Relaxed structures from a DFT study of HfF4 adsorbed on bare Cu2O(111)

They can include metastable forms and reference structures, such as a clean host or a free molecule. Learned potentials proposed many of the starting structures, and made any amorphous part.

A slab (Cu64F4HfO32), relaxed in r2SCAN+rVV10 with the first 48 atoms held:
101
Lattice="11.9648 0 0 -5.9824 10.3618 0 0 0 30" pbc="T T F"
O 3.5 1.739 5
O 9.482 1.739 5
O 0.509 6.92 5
O 6.491 6.92 5
Cu -1.04 2.603 5.627
Cu 4.942 2.603 5.627
Cu -4.031 7.784 5.627
Cu 1.951 7.784 5.627
Cu 3.378 0.077 5.687
Cu 9.361 0.077 5.687
Cu 2.124 2.662 5.716
Cu 8.107 2.662 5.716
Cu 0.387 5.258 5.687
Cu 6.369 5.258 5.687
Cu -0.867 7.843 5.716
Cu 5.116 7.843 5.716
O 0.505 3.472 6.111
O 6.487 3.472 6.111
O -2.486 8.653 6.111
O 3.496 8.653 6.111
Cu -2.011 4.684 6.224
Cu 3.971 4.684 6.224
Cu -5.002 9.865 6.224
Cu 0.98 9.865 6.224
O -0.15 0.395 7.472
O 5.833 0.395 7.472
O -3.141 5.576 7.472
O 2.841 5.576 7.472
Cu 0.05 3.676 7.914
Cu 6.032 3.676 7.914
Cu -2.941 8.857 7.914
Cu 3.041 8.857 7.914
Cu 1.334 1.229 8.211
Cu 4.325 1.218 8.158
Cu 7.316 1.229 8.211
Cu 10.307 1.218 8.158
Cu -1.658 6.41 8.211
Cu 1.334 6.399 8.158
Cu 4.325 6.41 8.211
Cu 7.316 6.399 8.158
Cu 2.772 3.872 8.253
Cu 8.754 3.872 8.253
Cu -0.219 9.053 8.253
Cu 5.763 9.053 8.253
O 2.842 2.11 8.836
O 8.824 2.11 8.836
O -0.149 7.291 8.836
O 5.833 7.291 8.836
O -0.253 3.829 9.731
O 5.795 3.832 9.729
O -3.251 9.003 9.73
O 2.717 8.965 9.741
Cu 5.849 2.054 10.294
Cu 4.269 4.701 10.331
Cu 7.308 4.745 10.309
Cu -4.726 9.956 10.336
Cu -0.216 2.114 10.433
Cu -1.715 4.726 10.429
Cu 1.247 4.676 10.425
Cu 2.78 7.254 10.443
Cu -1.75 9.84 10.444
Cu 1.226 9.846 10.416
Cu 4.215 9.863 10.353
Cu -3.219 7.292 10.452
Cu 2.689 1.867 10.694
Cu 8.75 1.88 10.662
Cu 5.817 7.016 10.671
Cu -0.161 7.188 10.666
O 11.669 0.379 11.039
O 5.724 0.382 11.073
O 2.778 5.518 11.079
O -3.202 5.574 11.128
Cu 4.389 2.956 11.985
Cu 5.886 9.446 12.4
O 8.734 1.563 12.497
Cu 8.397 4.33 12.511
O 5.841 6.515 12.482
O -0.156 7.092 12.506
O 2.815 1.782 12.61
Cu 1.177 2.693 12.721
Cu -0.207 5.268 12.75
Cu -3.462 10.282 12.725
Cu 10.181 2.653 12.818
Cu 2.872 4.861 12.799
Cu -1.753 7.971 12.755
Cu 0.209 10.044 12.833
Cu 4.394 7.566 12.947
Cu 7.275 7.588 12.893
Cu 1.439 7.87 12.946
Cu 2.806 10.138 12.942
Cu 7.158 2.32 13.033
Cu 5.86 4.742 12.972
O -0.313 3.555 13.275
O -3.316 8.605 13.389
O 5.559 3.019 13.579
O 2.998 8.476 13.607
F 4.956 0.442 14.287
F 3.117 4.013 14.473
Hf 3.95 2.129 14.704
F 2.324 1.292 15.284
F 4.708 2.491 16.393
